Relaxed structures from a DFT study of B on C's site at the C core of the Frank partial of vacancy type in SiC (P63mc)

They can include metastable forms and reference structures, such as a clean host or a free molecule. Learned potentials proposed many of the starting structures, and made any amorphous part.

The defect in the dipole's cell (BC359Si360, charge -1), relaxed in r2SCAN:
720
Lattice="15.9459 -19.0004 0.0069 16.0182 19.0004 0.1043 0 0 12.3107" pbc="T T T"
Si 19.473 -8.434 0.049
C 21.251 -8.994 0.051
C 14.196 -6.488 0.05
C 19.48 -6.545 0.072
Si 15.982 -5.929 0.069
Si 21.235 -5.866 0.075
C 16.031 -4.059 0.105
C 21.252 -3.999 0.095
C 10.712 -3.711 0.067
Si 17.794 -3.437 0.111
Si 12.548 -3.335 0.104
C 9.028 2.881 0.112
Si 21.25 3.991 0.148
C 10.697 5.609 0.117
Si 7.115 5.744 0.07
C 16.014 5.93 0.124
C 21.277 5.852 0.107
Si 12.46 6.374 0.12
Si 17.772 6.572 0.116
C 7.126 7.659 0.064
C 12.47 8.254 0.097
C 17.77 8.464 0.091
Si 10.66 8.68 0.087
Si 15.992 9.078 0.091
C 10.663 10.564 0.065
C 17.874 -1.564 0.151
C 12.692 -1.511 0.188
Si 10.977 -0.867 0.238
Si 16.133 -0.935 0.162
Si 21.359 -0.914 0.152
C 16.128 0.93 0.195
Si 14.39 1.55 0.209
Si 19.541 1.551 0.224
C 14.3 3.41 0.164
C 19.495 3.422 0.158
Si 10.744 3.747 0.15
Si 16.035 4.056 0.155
C 11.037 0.918 0.296
C 21.277 0.916 0.306
Si 9.202 1.033 0.408
Si 6.355 0.204 1.218
C 4.472 -0.389 1.343
C 25.256 0.461 1.345
C 8.001 -3.325 1.402
C 2.618 -2.912 1.443
Si 4.447 -2.31 1.416
Si 0.786 0.323 1.423
C 16.774 -16.755 1.468
C 18.617 -14.201 1.519
C 13.231 -14.038 1.499
Si 15.032 -13.49 1.512
Si 20.411 -13.521 1.547
C 15.041 -11.57 1.542
C 9.731 -11.098 1.517
Si 13.287 -10.823 1.535
C 7.945 -8.387 1.5
Si 11.514 -8.147 1.538
C 6.165 -5.676 1.475
Si 7.971 -5.223 1.46
Si 24.228 -1.104 1.538
C 30.885 -0.308 1.535
Si 27.183 0.531 1.478
B 6.377 2.237 1.476
Si 2.666 2.871 1.469
C 20.399 -11.583 1.574
Si 18.609 -10.997 1.561
C 18.597 -9.094 1.581
C 13.266 -8.931 1.554
C 23.925 -8.746 1.601
Si 16.83 -8.457 1.577
Si 22.118 -8.306 1.596
C 16.844 -6.567 1.604
C 22.117 -6.436 1.611
C 11.521 -6.266 1.556
Si 18.61 -5.936 1.614
Si 13.339 -5.831 1.592
Si 23.865 -5.712 1.601
C 18.646 -4.063 1.643
C 13.399 -3.983 1.638
C 23.843 -3.891 1.598
Si 20.396 -3.404 1.642
Si 9.817 -3.013 1.609
Si 25.496 -2.978 1.592
C 29.105 -2.934 1.565
C 27.362 2.521 1.561
Si 29.186 3.025 1.574
Si 8.058 3.321 1.637
Si 23.878 3.801 1.577
C 8.048 5.24 1.62
C 23.933 5.647 1.588
Si 25.754 6.004 1.601
Si 9.779 6.1 1.648
Si 20.416 6.51 1.644
C 9.8 7.986 1.629
Si 7.981 8.372 1.606
C 15.125 8.423 1.635
C 20.418 8.391 1.621
Si 23.995 8.725 1.608
Si 13.33 8.94 1.632
Si 18.656 9.078 1.625
C 13.319 10.841 1.608
C 18.641 10.976 1.606
Si 11.51 11.297 1.602
Si 22.202 11.418 1.601
Si 16.856 11.633 1.604
C 11.494 13.213 1.589
C 16.837 13.552 1.582
Si 13.215 14.087 1.58
Si 18.634 14.172 1.575
Si 14.968 16.754 1.553
Si 15.182 -3.417 1.65
C 15.279 -1.553 1.699
C 20.491 -1.543 1.684
Si 13.549 -0.915 1.725
Si 18.732 -0.937 1.695
Si 16.96 1.562 1.733
C 11.688 3.323 1.708
C 16.9 3.439 1.697
C 22.093 3.36 1.691
Si 13.414 3.989 1.698
Si 18.643 4.056 1.692
C 13.377 5.842 1.664
C 18.643 5.932 1.659
Si 15.127 6.536 1.659
C 9.955 -1.185 1.806
C 13.57 0.926 1.757
C 18.698 0.928 1.753
Si 11.826 1.507 1.806
Si 22.168 1.515 1.884
C 8.766 -0.084 2.052
C 7.293 -0.593 2.617
Si 24.478 1.276 2.831
Si 7.186 -2.515 2.9
Si 3.565 0.306 2.911
C 14.035 -16.692 3.004
Si 15.871 -16.1 3.013
C 15.911 -14.173 3.046
Si 12.382 -13.298 3.043
Si 8.847 -7.848 3.039
C 8.834 -5.952 3.018
Si 5.312 -4.945 3.006
C 5.345 -3.009 2.966
C 1.709 -0.328 2.953
C 28.054 -0.27 3.039
C 3.556 2.235 3.015
Si 5.399 2.904 3.035
Si 17.715 -13.559 3.061
C 17.716 -11.636 3.093
C 12.383 -11.384 3.07
Si 15.944 -10.97 3.086
Si 21.263 -10.886 3.122
Si 10.638 -10.568 3.06
C 15.935 -9.073 3.108
C 21.251 -8.994 3.13
C 10.601 -8.678 3.07
Si 14.179 -8.366 3.101
Si 19.473 -8.434 3.126
Si 24.798 -8.042 3.141
C 14.196 -6.488 3.128
C 19.48 -6.545 3.15
C 24.799 -6.169 3.139
Si 15.982 -5.929 3.146
Si 10.662 -5.572 3.095
Si 26.52 -5.27 3.135
C 10.711 -3.711 3.146
Si 22.99 -3.317 3.136
C 26.491 -3.339 3.128
Si 28.155 -2.334 3.099
C 23.155 -1.42 3.11
Si 29.957 0.355 3.071
C 24.697 3.094 3.095
Si 26.543 3.325 3.111
C 5.376 4.89 3.09
C 26.601 5.248 3.135
Si 7.116 5.745 3.142
Si 23.075 6.331 3.139
C 7.126 7.659 3.144
C 23.077 8.205 3.145
C 10.663 10.564 3.144
C 21.304 10.847 3.143
C 15.974 10.981 3.147
Si 14.173 11.552 3.143
Si 19.538 11.588 3.141
C 14.145 13.493 3.123
C 19.527 13.505 3.119
Si 15.926 14.188 3.117
C 15.897 16.115 3.095
Si 17.724 16.75 3.082
Si 21.235 -5.866 3.152
C 16.031 -4.059 3.183
C 21.252 -3.999 3.173
Si 17.794 -3.437 3.188
Si 12.549 -3.336 3.182
C 17.874 -1.564 3.229
Si 16.133 -0.935 3.24
Si 21.359 -0.914 3.229
C 9.026 2.88 3.212
C 14.3 3.41 3.243
C 19.495 3.422 3.235
Si 10.745 3.746 3.24
Si 21.25 3.991 3.225
Si 16.035 4.056 3.232
C 10.697 5.608 3.196
C 16.014 5.93 3.202
C 21.277 5.852 3.184
Si 12.459 6.374 3.199
Si 17.772 6.572 3.194
C 12.47 8.254 3.176
C 17.77 8.464 3.169
Si 10.66 8.68 3.165
Si 21.322 8.958 3.156
Si 15.992 9.078 3.169
C 12.695 -1.512 3.266
Si 10.981 -0.87 3.314
C 16.128 0.93 3.272
Si 14.39 1.55 3.286
Si 19.541 1.552 3.302
C 11.049 0.916 3.372
C 21.277 0.916 3.384
Si 9.225 1.033 3.469
Si 6.362 0.236 4.287
C 4.492 -0.357 4.419
C 25.256 0.461 4.423
Si 7.971 -5.224 4.54
C 8.001 -3.326 4.486
C 2.626 -2.902 4.52
Si 4.459 -2.302 4.491
Si 0.786 0.324 4.5
Si 2.656 2.874 4.547
C 16.769 -16.754 4.551
C 18.614 -14.199 4.599
C 13.231 -14.038 4.577
Si 15.032 -13.489 4.589
Si 20.406 -13.513 4.625
C 15.041 -11.57 4.619
C 9.731 -11.098 4.595
Si 18.607 -10.995 4.64
Si 13.286 -10.822 4.613
C 13.266 -8.93 4.632
C 7.945 -8.387 4.578
Si 11.514 -8.147 4.616
C 11.521 -6.266 4.634
C 6.165 -5.675 4.553
C 29.106 -2.934 4.643
Si 24.228 -1.104 4.616
C 30.886 -0.308 4.614
Si 27.183 0.531 4.555
C 6.352 2.292 4.584
C 27.362 2.521 4.639
Si 14.969 16.755 4.631
C 20.397 -11.58 4.655
C 18.596 -9.094 4.659
C 23.924 -8.746 4.679
Si 16.83 -8.456 4.655
Si 22.118 -8.306 4.673
C 16.844 -6.566 4.682
C 22.117 -6.436 4.688
Si 18.61 -5.936 4.692
Si 13.34 -5.832 4.669
Si 23.865 -5.712 4.678
C 18.646 -4.063 4.721
C 13.4 -3.983 4.717
C 23.843 -3.891 4.675
Si 15.183 -3.417 4.728
Si 20.396 -3.404 4.72
Si 9.816 -3.011 4.687
Si 25.496 -2.978 4.67
Si 29.185 3.025 4.652
Si 8.042 3.306 4.708
Si 23.878 3.801 4.655
C 8.031 5.222 4.697
C 23.933 5.647 4.666
C 13.377 5.841 4.743
C 18.643 5.932 4.737
Si 25.754 6.004 4.678
Si 9.777 6.095 4.724
Si 15.127 6.536 4.737
Si 20.416 6.51 4.721
C 9.797 7.982 4.707
Si 7.98 8.373 4.683
C 15.125 8.423 4.713
C 20.418 8.392 4.699
Si 23.995 8.725 4.685
Si 13.329 8.94 4.71
Si 18.656 9.079 4.703
C 13.319 10.841 4.686
C 18.641 10.976 4.684
Si 11.51 11.297 4.68
Si 22.202 11.418 4.679
Si 16.858 11.634 4.681
C 11.495 13.213 4.667
C 16.84 13.556 4.66
Si 13.215 14.087 4.658
Si 18.638 14.176 4.652
C 15.28 -1.554 4.777
C 20.491 -1.543 4.762
Si 13.551 -0.916 4.802
Si 18.732 -0.937 4.772
C 13.572 0.926 4.836
C 18.698 0.928 4.831
Si 16.96 1.562 4.811
C 11.693 3.322 4.79
C 16.9 3.439 4.775
C 22.093 3.36 4.768
Si 13.417 3.989 4.778
Si 18.643 4.056 4.77
C 9.95 -1.18 4.882
Si 11.83 1.507 4.885
Si 22.168 1.515 4.961
C 8.766 -0.067 5.124
C 7.281 -0.558 5.687
Si 24.478 1.276 5.909
C 5.346 -3.003 6.043
Si 7.182 -2.506 5.974
C 1.715 -0.325 6.03
Si 3.569 0.308 5.99
C 14.033 -16.692 6.083
Si 15.868 -16.099 6.091
C 15.91 -14.172 6.124
Si 17.713 -13.557 6.139
Si 12.382 -13.297 6.121
C 12.383 -11.384 6.147
Si 10.637 -10.568 6.137
C 10.601 -8.678 6.148
Si 8.848 -7.848 6.118
C 8.834 -5.952 6.096
Si 5.314 -4.944 6.083
C 28.054 -0.27 6.117
Si 29.957 0.355 6.149
C 3.584 2.238 6.078
Si 5.41 2.907 6.107
C 17.715 -11.635 6.171
Si 15.942 -10.97 6.164
Si 21.263 -10.884 6.2
C 15.935 -9.073 6.186
C 21.252 -8.993 6.208
Si 14.179 -8.366 6.178
Si 19.473 -8.434 6.204
Si 24.798 -8.042 6.218
C 14.197 -6.488 6.206
C 19.48 -6.545 6.227
C 24.799 -6.17 6.216
Si 15.982 -5.929 6.224
Si 21.235 -5.866 6.23
Si 10.662 -5.571 6.173
Si 26.52 -5.269 6.212
C 10.711 -3.709 6.223
Si 22.99 -3.317 6.213
C 26.491 -3.339 6.206
Si 28.155 -2.334 6.177
C 23.155 -1.42 6.187
C 24.697 3.094 6.172
Si 26.542 3.325 6.188
C 5.381 4.876 6.159
C 26.6 5.248 6.212
Si 7.117 5.745 6.222
Si 23.075 6.331 6.216
C 7.125 7.656 6.221
C 23.077 8.205 6.223
C 17.77 8.464 6.247
Si 10.658 8.679 6.243
Si 21.322 8.958 6.233
Si 15.992 9.079 6.247
C 10.663 10.562 6.221
C 21.304 10.847 6.221
C 15.974 10.982 6.225
Si 14.174 11.552 6.22
Si 19.538 11.589 6.218
C 14.146 13.494 6.2
C 19.528 13.508 6.196
Si 15.928 14.189 6.195
C 15.9 16.117 6.172
Si 17.728 16.753 6.16
C 16.032 -4.059 6.261
C 21.252 -3.999 6.25
Si 17.795 -3.437 6.266
Si 12.549 -3.336 6.259
C 17.875 -1.564 6.307
C 12.693 -1.511 6.343
Si 16.134 -0.935 6.318
Si 21.359 -0.914 6.307
C 8.995 2.868 6.279
C 14.302 3.41 6.322
C 19.495 3.422 6.313
Si 10.737 3.744 6.312
Si 21.25 3.991 6.303
Si 16.036 4.056 6.311
C 10.692 5.605 6.273
C 16.014 5.93 6.28
C 21.277 5.852 6.262
Si 12.458 6.373 6.276
Si 17.772 6.572 6.272
C 12.469 8.253 6.253
Si 10.98 -0.869 6.391
C 11.047 0.918 6.45
C 16.128 0.93 6.351
Si 14.391 1.55 6.365
Si 19.541 1.551 6.379
C 21.277 0.916 6.461
Si 9.224 1.026 6.553
Si 6.358 0.233 7.375
C 4.491 -0.357 7.498
C 25.255 0.461 7.5
C 16.777 -16.753 7.623
C 6.165 -5.674 7.631
Si 7.971 -5.222 7.616
C 8 -3.318 7.56
C 2.627 -2.901 7.598
Si 4.458 -2.302 7.571
Si 0.788 0.324 7.578
Si 27.183 0.531 7.633
C 6.349 2.287 7.634
Si 2.665 2.876 7.623
C 18.615 -14.199 7.674
C 13.23 -14.038 7.655
Si 15.03 -13.489 7.667
Si 20.407 -13.517 7.703
C 15.04 -11.569 7.697
C 20.399 -11.584 7.729
C 9.73 -11.098 7.673
Si 18.607 -10.997 7.717
Si 13.286 -10.822 7.691
C 18.597 -9.095 7.736
C 13.266 -8.93 7.71
Si 16.83 -8.457 7.732
C 7.945 -8.387 7.656
Si 11.514 -8.146 7.693
C 11.521 -6.266 7.711
Si 13.34 -5.831 7.747
Si 25.496 -2.977 7.747
C 29.107 -2.933 7.721
Si 24.228 -1.104 7.694
C 30.888 -0.307 7.691
C 27.361 2.521 7.717
Si 29.183 3.026 7.729
Si 23.878 3.801 7.733
C 23.933 5.647 7.743
C 11.495 13.213 7.744
C 16.84 13.556 7.738
Si 13.216 14.088 7.736
Si 18.639 14.177 7.731
Si 14.97 16.755 7.708
C 23.924 -8.747 7.756
Si 22.118 -8.305 7.751
C 16.844 -6.567 7.76
C 22.117 -6.436 7.766
Si 18.61 -5.936 7.77
Si 23.865 -5.712 7.756
C 18.646 -4.063 7.798
C 13.4 -3.983 7.794
C 23.843 -3.891 7.753
Si 15.183 -3.417 7.806
Si 20.396 -3.404 7.798
Si 9.818 -3.01 7.765
C 20.492 -1.543 7.84
Si 8.04 3.306 7.791
C 22.093 3.36 7.846
Si 18.644 4.056 7.847
C 8.03 5.22 7.775
C 13.375 5.841 7.82
C 18.644 5.932 7.814
Si 25.754 6.004 7.756
Si 9.776 6.094 7.803
Si 15.127 6.536 7.815
Si 20.416 6.51 7.799
C 9.797 7.981 7.784
Si 7.98 8.372 7.762
C 15.124 8.423 7.79
C 20.419 8.392 7.777
Si 23.994 8.725 7.763
Si 13.329 8.94 7.787
Si 18.656 9.079 7.781
C 13.319 10.841 7.763
C 18.642 10.977 7.761
Si 11.51 11.297 7.757
Si 22.203 11.418 7.757
Si 16.858 11.635 7.759
C 15.279 -1.553 7.854
Si 13.55 -0.915 7.88
Si 18.732 -0.937 7.85
C 13.571 0.926 7.914
C 18.698 0.928 7.908
Si 16.96 1.562 7.889
C 11.685 3.321 7.863
C 16.901 3.439 7.852
Si 13.413 3.988 7.854
C 9.953 -1.18 7.96
Si 11.828 1.506 7.965
Si 22.168 1.515 8.039
C 8.767 -0.068 8.201
C 7.285 -0.561 8.762
Si 24.478 1.276 8.987
C 5.346 -3.003 9.121
Si 7.183 -2.507 9.054
C 1.714 -0.325 9.108
Si 3.568 0.307 9.073
C 14.034 -16.692 9.157
Si 15.868 -16.099 9.166
C 15.91 -14.172 9.2
Si 17.712 -13.557 9.217
Si 12.382 -13.297 9.199
C 17.714 -11.635 9.247
C 12.383 -11.384 9.225
Si 15.942 -10.97 9.242
Si 10.638 -10.568 9.215
C 10.601 -8.678 9.225
Si 8.848 -7.849 9.194
C 8.835 -5.953 9.172
Si 10.662 -5.571 9.25
Si 5.314 -4.944 9.162
C 28.054 -0.27 9.194
Si 29.957 0.355 9.226
C 3.583 2.238 9.151
Si 5.409 2.906 9.177
C 5.381 4.876 9.233
Si 17.727 16.752 9.239
Si 21.263 -10.883 9.276
C 15.935 -9.073 9.264
C 21.252 -8.993 9.284
Si 14.179 -8.366 9.256
Si 19.473 -8.434 9.282
Si 24.798 -8.042 9.296
C 14.197 -6.488 9.283
C 19.48 -6.545 9.305
C 24.799 -6.17 9.294
Si 15.982 -5.929 9.302
Si 21.235 -5.866 9.308
Si 26.52 -5.269 9.29
C 16.032 -4.059 9.338
C 21.252 -3.999 9.328
C 10.712 -3.709 9.3
Si 17.794 -3.437 9.344
Si 12.549 -3.336 9.337
Si 22.99 -3.317 9.291
C 26.491 -3.339 9.283
Si 28.156 -2.334 9.255
C 23.155 -1.42 9.265
C 24.697 3.094 9.25
Si 26.542 3.325 9.266
C 26.6 5.248 9.29
Si 7.116 5.745 9.302
C 21.277 5.852 9.34
Si 23.075 6.331 9.294
Si 17.772 6.572 9.349
C 7.125 7.656 9.298
C 23.077 8.205 9.301
C 12.469 8.253 9.331
C 17.77 8.464 9.324
Si 10.658 8.679 9.321
Si 21.322 8.958 9.311
Si 15.992 9.079 9.324
C 10.663 10.562 9.298
C 21.304 10.847 9.298
C 15.974 10.982 9.302
Si 14.174 11.552 9.298
Si 19.538 11.589 9.296
C 14.146 13.494 9.278
C 19.528 13.508 9.274
Si 15.928 14.189 9.273
C 15.9 16.117 9.25
C 17.874 -1.564 9.384
C 12.693 -1.511 9.421
Si 16.133 -0.935 9.395
Si 21.359 -0.914 9.385
C 16.128 0.93 9.428
Si 14.39 1.55 9.443
C 8.994 2.866 9.355
C 14.302 3.41 9.396
C 19.495 3.422 9.391
Si 10.736 3.743 9.39
Si 21.25 3.991 9.381
Si 16.036 4.056 9.387
C 10.691 5.604 9.351
C 16.014 5.93 9.357
Si 12.458 6.372 9.354
Si 10.981 -0.869 9.471
C 11.044 0.918 9.53
C 21.277 0.916 9.539
Si 19.541 1.551 9.457
Si 9.22 1.024 9.636
Si 6.359 0.23 10.461
C 8.002 -3.329 10.634
C 4.49 -0.359 10.577
C 25.256 0.461 10.578
C 16.77 -16.754 10.695
C 18.613 -14.199 10.749
C 13.231 -14.038 10.732
Si 15.032 -13.489 10.745
C 7.945 -8.387 10.733
C 6.165 -5.676 10.708
Si 7.972 -5.226 10.692
C 2.625 -2.902 10.676
Si 4.458 -2.303 10.651
Si 0.785 0.324 10.656
Si 27.183 0.531 10.711
C 6.349 2.287 10.683
Si 2.656 2.874 10.699
Si 20.405 -13.512 10.78
C 15.041 -11.57 10.775
C 20.397 -11.579 10.802
C 9.731 -11.098 10.75
Si 18.607 -10.995 10.793
Si 13.286 -10.822 10.769
C 18.596 -9.093 10.814
C 13.266 -8.93 10.787
C 23.924 -8.746 10.833
Si 16.829 -8.456 10.81
Si 22.118 -8.306 10.829
Si 11.514 -8.147 10.771
C 16.844 -6.566 10.837
C 22.117 -6.436 10.843
C 11.521 -6.266 10.789
Si 18.61 -5.936 10.847
Si 13.34 -5.831 10.825
Si 23.865 -5.712 10.834
C 23.843 -3.891 10.831
Si 9.817 -3.012 10.843
Si 25.496 -2.978 10.825
C 29.106 -2.934 10.798
Si 24.228 -1.104 10.771
C 30.886 -0.308 10.768
C 27.362 2.521 10.794
Si 29.185 3.025 10.807
Si 23.878 3.801 10.811
C 23.933 5.647 10.821
Si 25.754 6.004 10.834
Si 7.98 8.373 10.84
Si 23.995 8.725 10.841
C 13.319 10.841 10.84
C 18.641 10.976 10.839
Si 11.51 11.297 10.835
Si 22.202 11.417 10.834
Si 16.857 11.634 10.837
C 11.495 13.213 10.822
C 16.84 13.555 10.815
Si 13.215 14.087 10.813
Si 18.638 14.176 10.809
Si 14.969 16.755 10.786
C 18.646 -4.063 10.876
C 13.399 -3.983 10.871
Si 15.182 -3.417 10.883
Si 20.396 -3.404 10.875
C 15.279 -1.553 10.932
C 20.491 -1.543 10.917
Si 18.732 -0.937 10.928
Si 8.04 3.304 10.875
C 11.694 3.323 10.935
C 16.9 3.439 10.93
C 22.093 3.36 10.924
Si 13.417 3.989 10.929
Si 18.644 4.056 10.925
C 8.03 5.221 10.852
C 13.377 5.842 10.896
C 18.643 5.932 10.892
Si 9.776 6.094 10.883
Si 15.127 6.536 10.892
Si 20.416 6.51 10.877
C 9.797 7.982 10.862
C 15.125 8.423 10.867
C 20.418 8.392 10.854
Si 13.329 8.94 10.864
Si 18.656 9.079 10.858
C 9.952 -1.182 11.037
Si 13.549 -0.915 10.959
C 13.569 0.926 10.992
C 18.698 0.928 10.986
Si 11.826 1.507 11.045
Si 16.96 1.562 10.966
Si 22.168 1.515 11.117
C 8.76 -0.076 11.283
C 7.284 -0.596 11.828
Si 7.18 -2.513 12.122
Si 24.478 1.276 12.064
C 14.035 -16.692 12.236
Si 15.871 -16.1 12.245
Si 5.312 -4.946 12.239
C 5.343 -3.009 12.198
C 1.709 -0.329 12.185
Si 3.564 0.304 12.153
C 3.558 2.233 12.217
Si 5.395 2.905 12.247
C 15.911 -14.173 12.279
Si 17.716 -13.559 12.295
Si 12.382 -13.298 12.276
C 17.716 -11.636 12.325
C 12.383 -11.384 12.303
Si 15.944 -10.97 12.319
Si 10.638 -10.568 12.293
C 15.935 -9.073 12.341
C 10.601 -8.678 12.303
Si 14.179 -8.366 12.334
Si 8.848 -7.849 12.272
C 8.834 -5.953 12.25
Si 10.662 -5.572 12.328
Si 28.155 -2.334 12.332
C 23.155 -1.42 12.343
C 28.054 -0.27 12.272
Si 29.957 0.355 12.304
C 24.697 3.094 12.328
Si 26.543 3.325 12.344
C 5.373 4.895 12.3
C 15.897 16.115 12.328
Si 17.724 16.75 12.317
Si 21.263 -10.886 12.354
Si 24.798 -8.042 12.374
C 24.799 -6.169 12.371
Si 26.52 -5.27 12.367
Si 22.99 -3.317 12.369
C 26.491 -3.339 12.361
C 26.601 5.248 12.368
Si 23.075 6.331 12.372
C 23.077 8.205 12.378
Si 21.322 8.958 12.389
C 21.304 10.847 12.376
C 15.974 10.981 12.379
Si 14.173 11.552 12.375
Si 19.538 11.588 12.374
C 14.145 13.493 12.355
C 19.526 13.505 12.352
Si 15.926 14.187 12.351
